Relaxed point defects in In3AsTe3 (Cm)

Each is one defect in a periodic cell, named by the atoms that it adds and removes. Nearby atoms may have rearranged, and its site needn't be the most stable one. Unless it was free, the lattice is the bulk crystal's, which may come from another functional.

One In vacancy (As8In23Te24, charge -1), loosely relaxed in r2SCAN+rVV10:
55
Lattice="1.2161 8.6856 -7.4757 1.2161 -8.6856 -7.4757 -14.467 0 0.0684" pbc="T T T"
Te 1.065 0.014 -12.714
Te -6.408 -2.134 -12.533
Te -6.362 2.163 -12.479
In 1.625 -2.1 -11.071
In -5.508 -4.371 -11.038
Te -2.723 -4.359 -11.017
Te -9.973 -2.132 -10.961
In -5.385 -0.01 -10.974
Te -2.578 0.016 -10.989
In 1.673 2.056 -11.004
In -5.365 4.31 -10.947
Te -2.577 4.339 -10.913
Te -9.95 2.198 -10.723
In -9.377 -4.409 -9.436
In -2.128 -6.507 -9.191
In -2.235 -2.203 -9.222
In -9.422 -0.045 -9.097
In -2.114 2.148 -9.125
In -9.431 4.413 -9.059
In -2.064 6.533 -9.127
As -6.824 -4.378 -8.76
As 0.385 -2.205 -8.756
As -6.791 -0.029 -8.739
As 0.515 2.157 -8.651
As -6.796 4.327 -8.734
As 0.418 -6.86 -8.619
As 0.481 6.807 -8.534
In 0.952 -4.519 -7.6
In 1.136 4.495 -7.499
In -6.016 -6.555 -7.431
In -6.023 -2.199 -7.423
In 1.195 -0.069 -7.379
In -6.003 2.15 -7.436
In -6.008 6.492 -7.437
Te -10.798 -7.777 -6.932
Te -10.671 -4.935 -6.938
Te -3.402 -6.417 -6.762
Te -3.391 -2.131 -6.754
Te -10.636 -0.668 -6.709
Te -3.383 2.182 -6.713
Te -10.675 4.826 -6.667
Te -3.4 6.608 -6.735
Te -7.69 2.14 -5.122
Te -0.417 4.337 -5.077
Te -0.301 -4.354 -5.021
Te -7.611 -2.258 -5.035
Te -0.393 -0.036 -5.039
Te -11.193 2.171 -3.742
In -6.72 -0.014 -3.538
Te -3.944 -0.021 -3.481
In 0.428 -2.177 -3.355
Te -11.186 -2.114 -3.36
In 0.413 2.185 -3.44
In -10.647 0.187 -1.775
As -8.056 -0.014 -1.276

One In vacancy (As8In23Te24, charge -3), relaxed in r2SCAN+rVV10:
55
Lattice="1.2161 8.6856 -7.4757 1.2161 -8.6856 -7.4757 -14.467 0 0.0684" pbc="T T T"
In 2.425 -0.011 -14.925
Te -9.403 0.043 -14.181
Te 0.797 -0.01 -12.568
Te -6.305 -2.017 -12.404
Te -6.294 1.998 -12.399
In -5.537 -4.277 -11.074
In -5.539 4.272 -11.082
In 1.738 -2.165 -10.984
In 1.741 2.146 -10.982
Te -2.697 -4.341 -10.929
Te -9.932 -2.163 -10.918
Te -2.817 -0.008 -10.934
Te -9.928 2.163 -10.923
Te -2.698 4.333 -10.932
In -2.269 -6.488 -9.151
In -2.312 -2.061 -9.197
As -6.624 -0.009 -9.196
In -2.317 2.057 -9.202
In -2.268 6.483 -9.154
In -9.384 -4.329 -9.14
In -9.243 0.002 -9.106
In -9.383 4.331 -9.142
As 0.384 -6.52 -8.755
As 0.354 2.17 -8.752
As 0.386 6.498 -8.756
As -6.779 -4.334 -8.739
As 0.358 -2.193 -8.749
As -6.777 4.319 -8.744
In -6.071 -2 -7.568
In -6.072 1.989 -7.571
In -13.233 -4.34 -7.398
In -13.24 -0.01 -7.441
In -13.23 4.317 -7.403
In -6.116 -6.476 -7.304
In -6.117 6.463 -7.306
Te -3.421 -6.547 -6.7
Te -10.602 -4.398 -6.697
Te -3.455 -2.237 -6.724
Te -10.61 0.042 -6.731
Te -3.459 2.26 -6.729
Te -10.603 4.482 -6.703
Te -3.423 6.57 -6.704
Te -0.386 -4.359 -5.085
Te -7.595 -2.145 -5.089
Te -0.372 -0.009 -5.099
Te -7.593 2.141 -5.089
Te -0.384 4.335 -5.089
Te -11.126 -2.169 -3.46
In 0.535 -2.183 -3.527
In -6.713 -0.001 -3.496
Te -3.894 -0.004 -3.465
Te -11.125 2.17 -3.462
In 0.536 2.167 -3.526
In -10.607 0 -1.663
As -8.001 -0.007 -1.205

One In vacancy (As8In23Te24, charge -2, atomic moments summing to 0.6 μB), relaxed in r2SCAN+rVV10:
55
Lattice="1.2161 8.6856 -7.4757 1.2161 -8.6856 -7.4757 -14.467 0 0.0684" pbc="T T T"
In 2.423 -0.012 -14.911
Te -9.401 0.048 -14.175
Te 0.797 -0.009 -12.556
Te -6.299 -2.002 -12.384
Te -6.289 1.985 -12.374
In -5.537 -4.278 -11.073
In -5.54 4.277 -11.08
In 1.748 -2.167 -10.983
In 1.753 2.148 -10.98
Te -2.696 -4.339 -10.921
Te -9.923 -2.163 -10.927
Te -2.87 -0.006 -10.901
Te -9.918 2.163 -10.93
Te -2.698 4.337 -10.92
In -2.238 -6.492 -9.167
In -9.395 -4.329 -9.152
In -2.271 -2.069 -9.208
As -6.612 -0.01 -9.202
In -2.276 2.066 -9.211
In -9.394 4.33 -9.15
In -2.238 6.491 -9.167
In -9.238 0 -9.119
As 0.4 -6.52 -8.747
As -6.787 -4.337 -8.744
As 0.383 -2.193 -8.74
As 0.379 2.173 -8.742
As -6.785 4.321 -8.748
As 0.402 6.499 -8.748
In -6.101 -2.011 -7.569
In -6.098 1.997 -7.573
In -13.224 -4.343 -7.385
In -13.228 -0.009 -7.428
In -13.224 4.322 -7.386
In -6.165 -6.485 -7.307
In -6.161 6.47 -7.31
Te -3.446 -6.567 -6.715
Te -10.587 -4.408 -6.694
Te -3.464 -2.286 -6.738
Te -10.594 0.037 -6.735
Te -3.465 2.279 -6.738
Te -10.591 4.487 -6.699
Te -3.445 6.61 -6.718
Te -0.383 -4.361 -5.082
Te -7.608 -2.148 -5.089
Te -0.372 -0.009 -5.1
Te -7.601 2.146 -5.089
Te -0.386 4.337 -5.084
Te -11.126 -2.169 -3.467
In 0.536 -2.181 -3.53
In -6.719 0 -3.506
Te -3.895 -0.003 -3.464
Te -11.126 2.17 -3.469
In 0.537 2.166 -3.528
In -10.626 0 -1.671
As -8.018 -0.007 -1.219

One As vacancy (As7In24Te24, charge +1), relaxed in r2SCAN+rVV10:
55
Lattice="1.2161 8.6856 -7.4757 1.2161 -8.6856 -7.4757 -14.467 0 0.0684" pbc="T T T"
Te -9.423 0.034 -14.153
Te 0.768 -0.007 -12.6
Te -6.356 -2.037 -12.302
Te -6.359 2.028 -12.292
In 1.72 -2.2 -11.107
In 1.714 2.192 -11.104
In -5.493 -4.376 -11.031
Te -2.673 -4.371 -10.97
Te -9.894 -2.218 -11.042
Te -9.904 2.21 -11.041
In -5.471 4.368 -11.041
Te -2.655 4.362 -10.975
Te -2.856 -0.003 -10.86
In -5.653 -0.006 -10.139
In -9.948 -0.004 -9.337
In -2.24 -6.514 -9.163
In -9.435 -4.364 -9.156
In -2.147 -2.185 -9.211
In -2.15 2.182 -9.206
In -9.43 4.365 -9.16
In -2.225 6.508 -9.164
As 0.404 -6.525 -8.793
As 0.474 -2.199 -8.8
As 0.471 2.182 -8.794
As -6.807 4.401 -8.759
As 0.416 6.51 -8.788
As -6.813 -4.407 -8.737
In -5.96 -2.145 -7.626
In -5.971 2.141 -7.626
In 1.209 -0.01 -7.49
In -13.213 -4.378 -7.425
In -13.204 4.362 -7.422
In -6.06 -6.578 -7.278
In -6.056 6.559 -7.285
Te -3.381 -2.188 -6.756
Te -3.392 2.212 -6.754
Te -3.395 -6.502 -6.689
Te -10.588 -4.299 -6.694
Te -10.567 0.031 -6.734
Te -10.574 4.352 -6.693
Te -3.389 6.497 -6.695
Te -0.406 -4.303 -5.157
Te -7.566 -2.149 -5.192
Te -7.573 2.137 -5.185
Te -0.403 4.293 -5.158
Te -0.388 -0.003 -5.132
In 0.545 -2.162 -3.568
In 0.547 2.157 -3.566
Te -11.112 -2.155 -3.478
In -6.698 -0.006 -3.548
Te -3.888 -0.008 -3.474
Te -11.109 2.152 -3.479
In -10.668 -0.001 -1.647
As -8.033 -0.009 -1.254
In -0.015 -0.003 -0.006

One As vacancy (As7In24Te24, charge -1), relaxed in r2SCAN+rVV10:
55
Lattice="1.2161 8.6856 -7.4757 1.2161 -8.6856 -7.4757 -14.467 0 0.0684" pbc="T T T"
Te -9.38 0.152 -14.17
Te -6.37 -2.26 -12.521
Te 0.903 -0.026 -12.52
Te -6.304 1.858 -12.268
In -5.549 4.345 -11.169
Te -2.605 -0.164 -11.061
In -5.488 -4.456 -10.999
Te -2.727 4.255 -10.98
In -12.36 -2.031 -10.868
In 1.592 2.228 -10.943
Te -10.079 2.282 -10.882
Te -9.572 -1.817 -10.575
In -5.409 -0.425 -10.454
In -1.974 -2.3 -9.33
In -9.554 4.588 -9.286
In -2.222 -6.559 -9.17
In -2.449 2.02 -9.219
In -2.254 6.443 -9.195
In -9.289 -4.193 -8.99
As -6.948 4.422 -8.937
As 0.606 -2.205 -8.785
In -9.196 0.507 -8.78
As 0.379 6.538 -8.765
As 0.415 -6.49 -8.737
As 0.198 2.196 -8.7
As -6.665 -4.369 -8.629
In -5.653 -1.962 -7.867
In -6.811 1.936 -7.878
In 1.126 0.037 -7.459
In 1.195 4.356 -7.474
In -13.228 -8.663 -7.393
In -6.053 6.418 -7.431
In -6.032 -6.636 -7.297
In -13.159 -4.364 -7.334
Te -4.145 1.67 -7.077
Te -3.137 -2.44 -6.863
Te -10.626 4.528 -6.769
Te -3.414 6.143 -6.757
Te -3.355 -6.775 -6.703
Te -10.546 -4.245 -6.563
Te -10.772 0.219 -6.55
Te -7.39 -2.128 -5.422
Te -0.426 -4.285 -5.109
Te -0.512 0.169 -5.099
Te -7.724 2.126 -5.04
Te -0.226 4.515 -4.986
In 0.421 -2.047 -3.59
Te -11.233 -1.942 -3.574
In -6.75 -0.055 -3.593
Te -3.863 4.183 -3.58
Te -3.93 -0.074 -3.48
In -13.89 2.249 -3.434
Te -11.093 2.393 -3.379
In -10.654 0.116 -1.683
As -8.028 -0.064 -1.28

One As vacancy (As7In24Te24, charge -3), loosely relaxed in r2SCAN+rVV10:
55
Lattice="1.2161 8.6856 -7.4757 1.2161 -8.6856 -7.4757 -14.467 0 0.0684" pbc="T T T"
Te -9.36 -0.021 -14.22
Te -6.351 -2.15 -12.554
Te 0.92 -0.034 -12.545
Te -6.364 2.184 -12.545
Te -2.557 0.032 -11.109
Te -2.743 -4.315 -10.999
In -5.554 4.426 -11.035
Te -2.69 4.39 -11.03
Te -10.033 -2.306 -10.865
In 1.662 -2.263 -10.936
In -5.442 0.029 -10.896
In -12.468 2.027 -10.855
In -5.586 -4.269 -10.814
Te -9.701 1.846 -10.607
In -2.191 2.171 -9.295
In -2.248 -6.483 -9.22
In -9.343 -4.559 -9.173
In -2.418 -2.082 -9.202
In -2.194 6.522 -9.239
In -9.301 4.207 -9.04
As 0.38 -6.594 -8.756
In -9.201 -0.511 -8.77
As 0.437 2.107 -8.803
As 0.442 6.427 -8.777
As 0.23 -2.254 -8.715
As -6.679 4.287 -8.66
As -6.85 -4.001 -8.54
In -6.417 -0.52 -8.333
In -6.087 -6.298 -7.496
In 1.194 -4.411 -7.47
In 1.097 -0.087 -7.453
In -13.248 4.248 -7.375
In -6 6.523 -7.418
In -13.212 8.597 -7.406
In -5.898 2.023 -7.345
Te -4.259 -2.022 -7.187
Te -3.41 -6.281 -6.773
Te -3.172 2.323 -6.775
Te -3.33 6.68 -6.769
Te -10.654 -4.42 -6.74
Te -10.797 -0.092 -6.565
Te -10.625 4.366 -6.649
Te -7.514 -2.115 -5.142
Te -0.419 4.26 -5.068
Te -0.262 -4.492 -4.983
Te -0.474 -0.171 -5.037
Te -7.579 2.263 -4.964
In -6.773 -0.008 -3.524
Te -3.927 0.03 -3.512
Te -11.176 2.01 -3.533
In 0.496 2.058 -3.543
Te -10.986 -2.36 -3.449
In -13.795 -2.263 -3.444
In -10.579 -0.106 -1.713
As -7.985 0.056 -1.206

One As vacancy (As7In24Te24, charge -2, atomic moments summing to 0.6 μB), loosely relaxed in r2SCAN+rVV10:
55
Lattice="1.2161 8.6856 -7.4757 1.2161 -8.6856 -7.4757 -14.467 0 0.0684" pbc="T T T"
Te -9.392 0.124 -14.166
Te -6.335 -2.212 -12.52
Te 0.902 -0.052 -12.523
Te -6.323 1.963 -12.437
In -5.592 4.337 -11.152
Te -2.65 -0.151 -11.056
In -5.487 -4.417 -11.001
Te -2.751 4.251 -10.991
In -12.373 -2.065 -10.868
In 1.628 2.194 -10.947
Te -10.045 2.277 -10.858
Te -9.582 -1.849 -10.598
In -5.548 -0.234 -10.446
In -2.051 -2.283 -9.326
In -9.526 4.575 -9.253
In -2.229 -6.557 -9.179
In -2.452 2.026 -9.232
In -2.266 6.438 -9.215
In -9.236 -4.212 -8.986
As -6.93 4.382 -8.885
As 0.553 -2.207 -8.809
In -9.15 0.465 -8.774
As 0.367 6.524 -8.769
As 0.411 -6.503 -8.749
As 0.204 2.18 -8.723
As -6.624 -4.307 -8.632
In -6.739 1.875 -7.897
In -5.696 -1.797 -7.777
In 1.121 0.015 -7.478
In 1.179 4.334 -7.48
In -13.235 -8.678 -7.4
In -6.02 -6.563 -7.373
In -13.178 -4.357 -7.364
In -6.035 6.408 -7.417
Te -4.073 1.748 -7.026
Te -3.161 -2.518 -6.852
Te -10.657 4.566 -6.752
Te -3.389 6.112 -6.767
Te -3.359 -6.846 -6.73
Te -10.567 -4.246 -6.595
Te -10.78 0.228 -6.57
Te -7.436 -2.139 -5.316
Te -0.402 -4.316 -5.095
Te -0.496 0.134 -5.092
Te -7.675 2.135 -5.046
Te -0.246 4.481 -4.993
In 0.439 -2.078 -3.577
Te -11.215 -1.951 -3.551
In -6.762 -0.053 -3.575
Te -3.855 4.181 -3.586
Te -3.932 -0.075 -3.483
In -13.879 2.228 -3.435
Te -11.082 2.367 -3.365
In -10.609 0.1 -1.657
As -7.991 -0.064 -1.253

One Te vacancy (As8In24Te23, charge +2), relaxed in r2SCAN+rVV10:
55
Lattice="1.2161 8.6856 -7.4757 1.2161 -8.6856 -7.4757 -14.467 0 0.0684" pbc="T T T"
Te -9.376 -0.145 -14.125
Te 0.794 -0.18 -12.527
Te -6.403 2.15 -12.402
Te -5.894 -1.808 -12.208
In -12.519 -2.275 -10.975
In 1.597 2.094 -11.04
Te -10.06 2.18 -10.978
In -5.394 -4.221 -10.853
Te -9.706 -2.201 -10.929
Te -2.596 -4.489 -10.668
In -4.808 0.461 -10.695
In -2.537 1.988 -9.624
In -9.402 0.065 -9.194
In -9.682 4.373 -9.186
In -9.32 -4.333 -9.076
In -2.118 -6.748 -8.959
As 0.098 2.022 -8.872
In -1.9 -2.535 -8.832
As -6.738 0.165 -8.805
As -7.041 4.468 -8.803
As 0.37 6.434 -8.814
As 0.502 -6.626 -8.675
As 0.678 -2.275 -8.712
As -6.67 -4.279 -8.574
In 1.214 0.022 -7.481
In 0.999 4.178 -7.547
In -6.034 -1.973 -7.417
In -6.241 2.368 -7.442
In -6.259 6.586 -7.448
In -6.037 -6.521 -7.298
In -13.086 -4.475 -7.288
In -13.23 8.543 -7.328
Te -3.477 3.072 -7.026
Te -3.47 5.955 -7.028
Te -3.367 -1.329 -6.93
Te -3.495 -7.477 -6.665
Te -10.606 0.041 -6.744
Te -10.84 4.28 -6.732
Te -10.451 -4.46 -6.603
Te -0.472 -4.411 -5.186
Te -7.712 -1.983 -5.108
Te -0.383 0.016 -5.1
Te -7.647 2.389 -4.969
Te -0.398 4.293 -5.032
Te -4.011 -4.349 -3.856
In -6.835 -4.182 -3.583
In 0.465 -2.233 -3.617
Te -11.21 -2.156 -3.528
In -6.771 0.12 -3.498
Te -3.948 0.064 -3.55
In 0.567 2.13 -3.504
Te -11.1 2.199 -3.429
In -3.364 -2.285 -2.069
In -10.771 -0.015 -1.684
As -8.137 0.098 -1.255

One Te vacancy (As8In24Te23, charge +4), relaxed in r2SCAN+rVV10:
55
Lattice="1.2161 8.6856 -7.4757 1.2161 -8.6856 -7.4757 -14.467 0 0.0684" pbc="T T T"
Te -9.43 -0.012 -14.241
Te -6.343 -2.146 -12.463
Te -6.411 2.102 -12.525
Te -2.705 4.282 -11.143
In -5.526 4.363 -11.082
In -5.467 -4.372 -10.973
In -5.367 0.025 -10.953
Te -9.958 2.083 -11.01
Te -9.756 -2.174 -10.888
Te -2.671 -4.382 -10.779
Te -2.556 0.055 -10.731
In -12.626 2.561 -10.557
In -12.446 -2.543 -10.498
In -9.541 4.375 -9.266
In -9.333 -4.45 -9.1
In -9.331 0.032 -9.082
In -2.212 2.372 -9.115
In -2.193 -2.188 -9.05
As -6.928 4.314 -8.863
As 0.362 -6.454 -8.774
As 0.357 6.448 -8.817
As -6.702 -4.413 -8.666
As -6.675 0.032 -8.679
As 0.439 -2.181 -8.576
As 0.381 2.208 -8.539
In -6.33 6.503 -7.561
In -6.053 -6.666 -7.413
In -6.007 -2.186 -7.38
In -6.067 2.287 -7.415
In -13.175 -4.4 -7.26
In -13.136 -0.003 -7.284
In -13.186 4.415 -7.246
Te -3.516 6.572 -6.985
Te -3.4 -7.622 -6.805
Te -3.483 3.281 -6.788
Te -10.54 -4.354 -6.661
Te -10.532 4.419 -6.733
Te -3.388 -2.35 -6.624
Te -10.517 0.093 -6.64
Te -0.489 -4.485 -5.102
Te -7.726 -2.183 -5.116
Te -0.476 0.06 -5.144
Te -7.657 2.208 -5.068
Te -0.402 4.534 -5.012
In 0.428 -2.177 -3.654
Te -3.918 0.04 -3.74
Te -11.241 -2.182 -3.613
In -6.741 -0.026 -3.617
In 0.478 2.21 -3.589
Te -11.18 2.207 -3.534
In -3.409 -2.157 -2.046
In -10.761 -0.019 -1.814
In -3.464 1.983 -1.734
As -8.145 0 -1.387
In -14.303 -0.001 -0.397

One Te vacancy (As8In24Te23, charge -2), relaxed in r2SCAN+rVV10:
55
Lattice="1.2161 8.6856 -7.4757 1.2161 -8.6856 -7.4757 -14.467 0 0.0684" pbc="T T T"
In -11.181 0.01 -14.329
Te -6.366 -2.156 -12.574
Te -6.378 2.141 -12.578
Te 0.689 -0.002 -12.52
In -5.473 -4.351 -11.015
Te -2.659 -4.368 -10.963
Te -9.986 -2.175 -10.993
In 1.649 -2.135 -11.018
In -5.446 -0.002 -10.99
Te -2.642 0.002 -10.988
In 1.65 2.133 -11.016
Te -9.985 2.171 -10.988
In -5.475 4.335 -11.015
Te -2.661 4.361 -10.961
In -9.486 -4.446 -9.3
In -9.479 4.439 -9.29
In -2.063 -6.559 -9.168
In -2.204 -2.184 -9.184
In -9.496 -0.002 -9.233
In -2.198 2.186 -9.177
In -2.057 6.559 -9.171
As -6.86 -4.377 -8.787
As -6.873 -0.009 -8.782
As -6.853 4.359 -8.78
As 0.412 -2.2 -8.705
As 0.42 2.203 -8.699
As 0.521 -6.729 -8.628
As 0.528 6.729 -8.633
In -6.014 -6.599 -7.536
In 1.166 -4.448 -7.49
In -6.088 -2.195 -7.481
In -6.086 2.176 -7.476
In 1.172 4.455 -7.484
In -6.001 6.582 -7.53
In 1.168 0 -7.409
Te -3.399 -6.446 -6.784
Te -10.62 -4.686 -6.817
Te -3.455 -2.124 -6.767
Te -10.626 0.007 -6.758
Te -3.452 2.159 -6.76
Te -10.614 4.744 -6.81
Te -3.383 6.48 -6.779
Te -0.404 -4.334 -5.074
Te -7.643 -2.179 -5.075
Te -7.647 2.162 -5.075
Te -0.398 4.323 -5.07
Te -0.4 -0.005 -5.047
Te -11.14 -2.115 -3.584
Te -11.144 2.085 -3.563
In 0.546 -2.189 -3.466
In -6.694 -0.008 -3.474
Te -3.877 -0.004 -3.515
In 0.544 2.178 -3.458
In -11.062 -0.04 -1.284
As -8.205 -0.015 -1.327

One Te vacancy (As8In24Te23, charge -4), relaxed in r2SCAN+rVV10:
55
Lattice="1.2161 8.6856 -7.4757 1.2161 -8.6856 -7.4757 -14.467 0 0.0684" pbc="T T T"
In 2.286 -0.011 -14.127
Te -9.271 0.025 -14.013
Te -6.407 -2.19 -12.57
Te -6.4 2.182 -12.569
In 1.554 -1.703 -11.659
In 1.586 1.674 -11.655
In -5.473 -4.335 -10.974
In -5.481 -0.004 -11.017
In -5.47 4.329 -10.971
Te -2.672 -4.354 -10.921
Te -9.939 -2.186 -10.862
Te -2.663 -0.002 -10.943
Te -9.925 2.187 -10.859
Te -2.667 4.36 -10.924
In -2.047 2.169 -9.152
In -2.047 -6.522 -9.147
In -9.539 -4.294 -9.073
In -2.052 -2.164 -9.144
In -9.518 -0.001 -9.144
As 0.57 2.137 -9.05
In -9.535 4.3 -9.071
In -2.036 6.525 -9.144
As 0.565 -2.151 -9.04
As -6.851 -0.009 -8.769
As -6.856 -4.377 -8.727
As -6.851 4.365 -8.723
As 0.517 -6.694 -8.619
As 0.532 6.675 -8.618
In 1.071 -4.3 -7.556
In 1.172 -0.003 -7.587
In 1.079 4.281 -7.557
In -6.006 -2.179 -7.485
In -6.002 2.162 -7.488
In -5.972 -6.541 -7.448
In -5.964 6.523 -7.438
Te -3.383 -2.184 -6.753
Te -3.378 2.231 -6.761
Te -3.341 -6.545 -6.724
Te -10.656 0.031 -6.671
Te -3.328 6.592 -6.724
Te -10.74 -4.323 -6.637
Te -10.736 4.374 -6.635
Te -0.427 -4.294 -5.127
Te -7.595 -2.179 -5.078
Te -0.308 -0.004 -5.123
Te -7.589 2.164 -5.075
Te -0.434 4.249 -5.136
In 0.461 -2.205 -3.503
In -6.659 -0.008 -3.505
Te -3.855 -0.002 -3.473
In 0.47 2.189 -3.491
Te -11.153 -2.178 -3.369
Te -11.15 2.169 -3.366
In -10.747 -0.004 -1.571
As -8.049 -0.013 -1.274

One Te vacancy (As8In24Te23, charge +1, atomic moments summing to 0.6 μB), relaxed in r2SCAN+rVV10:
55
Lattice="1.2161 8.6856 -7.4757 1.2161 -8.6856 -7.4757 -14.467 0 0.0684" pbc="T T T"
Te -9.415 -0.141 -14.129
Te 0.757 -0.14 -12.557
Te -6.382 2.151 -12.394
Te -6.002 -1.819 -12.244
Te -2.773 4.334 -11.181
In -12.598 -2.258 -11.006
Te -9.784 -2.197 -10.976
In 1.626 2.097 -11.049
Te -10.03 2.185 -10.981
In -5.588 4.476 -11.007
In -5.436 -4.219 -10.9
Te -2.617 -4.41 -10.836
In -4.782 0.383 -10.737
In -2.576 1.92 -9.519
In -2.224 6.417 -9.366
In -9.397 0.047 -9.221
In -9.582 4.364 -9.166
In -2.145 -6.643 -9.073
In -9.376 -4.315 -9.123
In -1.955 -2.575 -8.871
As 0.109 2.016 -8.897
As -6.747 0.139 -8.841
As 0.361 6.436 -8.83
As 0.478 -6.609 -8.718
As 0.624 -2.273 -8.734
As -6.956 4.446 -8.73
As -6.744 -4.257 -8.637
In 1.015 4.184 -7.582
In 1.206 0.026 -7.503
In -6.075 -1.99 -7.439
In -6.151 2.281 -7.42
In -6.125 6.588 -7.405
In 1.201 8.547 -7.431
In -6.065 -6.451 -7.321
In -13.112 -4.47 -7.318
Te -3.389 -1.515 -6.875
Te -3.435 2.684 -6.918
Te -3.417 6.19 -6.864
Te -10.61 -0.033 -6.776
Te -3.427 -6.876 -6.659
Te -10.825 4.235 -6.749
Te -10.475 -4.472 -6.638
Te -0.444 -4.392 -5.169
Te -7.684 -2.013 -5.074
Te -0.381 -0.001 -5.113
Te -0.398 4.273 -5.071
Te -7.656 2.35 -4.992
In 0.497 -2.224 -3.607
Te -11.171 -2.155 -3.494
Te -3.946 0.024 -3.516
In -6.763 0.122 -3.481
In 0.57 2.124 -3.526
Te -11.097 2.172 -3.436
In -10.719 -0.009 -1.652
As -8.085 0.091 -1.213

One Te vacancy (As8In24Te23, charge +3, atomic moments summing to 0.6 μB), relaxed in r2SCAN+rVV10:
55
Lattice="1.2161 8.6856 -7.4757 1.2161 -8.6856 -7.4757 -14.467 0 0.0684" pbc="T T T"
Te -9.469 0.027 -14.237
Te -6.399 -2.139 -12.504
Te -6.417 2.126 -12.519
In -5.498 -4.348 -11.003
Te -9.837 -2.152 -10.955
In -5.383 0.007 -10.989
Te -9.896 2.126 -10.986
In -5.513 4.35 -11.033
Te -2.699 4.316 -11.034
Te -2.69 -4.344 -10.939
Te -2.561 0.004 -10.845
In -12.57 2.57 -10.554
In -12.517 -2.559 -10.538
In -2.287 -6.578 -9.25
In -9.389 -4.416 -9.159
In -9.444 4.401 -9.203
In -2.231 -2.212 -9.116
In -9.343 0.007 -9.11
In -2.248 2.248 -9.141
As 0.347 -6.447 -8.83
As -6.84 4.336 -8.77
As 0.345 6.449 -8.842
As -6.779 -4.362 -8.718
As -6.699 0 -8.713
As 0.397 -2.189 -8.597
As 0.374 2.199 -8.589
In -6.131 6.522 -7.471
In -6.057 -6.555 -7.427
In -6.021 -2.187 -7.384
In -6.053 2.202 -7.397
In -13.195 -4.418 -7.295
In -13.158 0.005 -7.322
In -13.2 4.424 -7.295
Te -3.391 -7.01 -6.765
Te -3.421 6.677 -6.806
Te -10.557 -4.314 -6.7
Te -3.397 -2.528 -6.679
Te -10.534 0.04 -6.67
Te -3.429 2.715 -6.711
Te -10.558 4.378 -6.718
Te -0.487 0.015 -5.163
Te -0.456 -4.48 -5.091
Te -7.686 -2.178 -5.073
Te -7.673 2.187 -5.059
Te -0.419 4.484 -5.057
In 0.46 -2.179 -3.653
Te -11.2 -2.175 -3.562
In -6.731 -0.004 -3.558
Te -3.916 0.007 -3.648
In 0.483 2.177 -3.627
Te -11.176 2.178 -3.537
In -3.493 -2.144 -1.855
In -10.697 -0.01 -1.763
As -8.088 0.002 -1.305
In -14.327 0.001 -0.438

One Te vacancy (As8In24Te23, charge -1, atomic moments summing to 0.6 μB), relaxed in r2SCAN+rVV10:
55
Lattice="1.2161 8.6856 -7.4757 1.2161 -8.6856 -7.4757 -14.467 0 0.0684" pbc="T T T"
Te 1.079 -0.003 -12.735
Te -6.375 -2.15 -12.521
Te -6.382 2.128 -12.522
In 1.733 -2.16 -11.069
In 1.734 2.157 -11.067
In -5.493 -4.363 -10.987
In -5.39 -0.007 -10.978
Te -2.571 -0.004 -10.96
In -5.5 4.345 -10.989
Te -2.684 -4.365 -10.946
Te -9.918 -2.196 -10.888
Te -9.919 2.203 -10.876
Te -2.688 4.351 -10.947
In -2.175 -6.559 -9.158
In -9.457 -4.447 -9.189
In -2.193 -2.195 -9.159
In -2.193 2.187 -9.155
In -9.459 4.456 -9.172
In -2.182 6.55 -9.165
In -9.425 0.001 -9.145
As 0.448 -6.632 -8.762
As 0.446 -2.187 -8.776
As 0.447 2.174 -8.773
As 0.44 6.614 -8.767
As -6.833 -4.381 -8.73
As -6.792 -0.01 -8.746
As -6.833 4.364 -8.726
In -6.029 -6.596 -7.471
In 1.191 -4.419 -7.534
In 1.208 -0.006 -7.453
In 1.185 4.41 -7.531
In -6.025 6.58 -7.47
In -6.046 -2.198 -7.425
In -6.049 2.18 -7.424
Te -3.407 -6.493 -6.726
Te -10.649 -4.792 -6.749
Te -3.408 -2.132 -6.723
Te -10.615 -0.001 -6.693
Te -3.411 2.193 -6.721
Te -10.661 4.82 -6.736
Te -3.402 6.557 -6.725
Te -0.418 -4.371 -5.149
Te -7.678 -2.195 -5.069
Te -0.425 -0.004 -5.123
Te -7.679 2.175 -5.066
Te -0.422 4.362 -5.146
In 0.5 -2.205 -3.579
In 0.502 2.201 -3.577
Te -11.173 -2.086 -3.476
Te -3.96 -0.004 -3.498
Te -11.17 2.086 -3.483
In -6.797 -0.009 -3.45
In -11.084 0 -1.305
As -8.268 -0.01 -1.248
In -13.811 -0.014 0.027

One Te vacancy (As8In24Te23, charge -3, atomic moments summing to 0.6 μB), relaxed in r2SCAN+rVV10:
55
Lattice="1.2161 8.6856 -7.4757 1.2161 -8.6856 -7.4757 -14.467 0 0.0684" pbc="T T T"
In 2.249 -0.059 -14.278
Te -9.331 0.038 -14.083
Te -6.397 -2.187 -12.555
Te -6.406 2.179 -12.553
In 1.633 -1.575 -11.481
In 1.604 1.571 -11.416
In -5.467 -4.338 -10.971
In -5.477 -0.001 -11.003
In -5.469 4.329 -10.969
Te -2.663 -4.353 -10.937
Te -9.941 -2.146 -10.907
Te -2.658 0.003 -10.948
Te -9.945 2.165 -10.892
Te -2.666 4.341 -10.932
In -2.079 -6.522 -9.153
In -2.088 -2.166 -9.156
In -2.069 6.514 -9.158
In -9.533 -4.292 -9.123
In -9.483 0.009 -9.139
In -2.104 2.168 -9.136
In -9.529 4.307 -9.109
As 0.532 -2.152 -8.984
As 0.509 2.16 -8.936
As 0.502 -6.68 -8.675
As -6.857 -4.36 -8.733
As -6.823 -0.006 -8.74
As -6.85 4.355 -8.725
As 0.517 6.632 -8.712
In 1.115 -4.338 -7.57
In 1.161 -0.003 -7.551
In -5.994 -2.187 -7.456
In -6.008 2.176 -7.45
In 1.114 4.328 -7.536
In -5.999 -6.538 -7.449
In -5.974 6.526 -7.439
Te -3.362 -6.53 -6.733
Te -10.707 -4.311 -6.676
Te -3.363 -2.185 -6.74
Te -10.661 0.026 -6.683
Te -3.382 2.205 -6.727
Te -10.701 4.375 -6.66
Te -3.336 6.578 -6.729
Te -0.355 -4.462 -5.123
Te -7.597 -2.181 -5.067
Te -0.339 -0.007 -5.118
Te -7.608 2.165 -5.056
Te -0.353 4.435 -5.081
In 0.484 -2.261 -3.57
In -6.667 -0.008 -3.497
Te -3.866 -0.005 -3.475
In 0.481 2.224 -3.528
Te -11.14 -2.182 -3.419
Te -11.146 2.176 -3.414
In -10.75 -0.004 -1.616
As -8.062 -0.014 -1.274
